Relaxed structures from a DFT study of gaseous XeF4; name: xenon tetrafluoride

They can include metastable forms and fragments. An ion may have rearranged or come apart. Learned potentials proposed many of the starting structures.

The neutral form of XeF4 (4 F and 1 Xe atoms, singlet), relaxed in ωB97X-D3(BJ):
5
pbc="F F F"
Xe 0 0 0
F -1.041 -1.362 0.896
F -1.094 -0.204 -1.581
F 1.096 0.203 1.58
F 1.039 1.363 -0.895

The cation of XeF4 (4 F and 1 Xe atoms, charge +1, doublet), relaxed in ωB97X-D3(BJ):
5
pbc="F F F"
Xe -0.147 0.158 0.082
F -0.918 -1.375 0.824
F -1.009 -0.243 -1.528
F 1.082 0.165 1.49
F 0.993 1.295 -0.868

The anion of XeF4 (4 F and 1 Xe atoms, charge -1, doublet), relaxed in ωB97X-D3(BJ):
5
pbc="F F F"
Xe 0.001 0.001 0.004
F -1.381 -1.59 0.998
F -0.9 -0.489 -1.691
F 0.901 0.495 1.701
F 1.378 1.584 -1.011
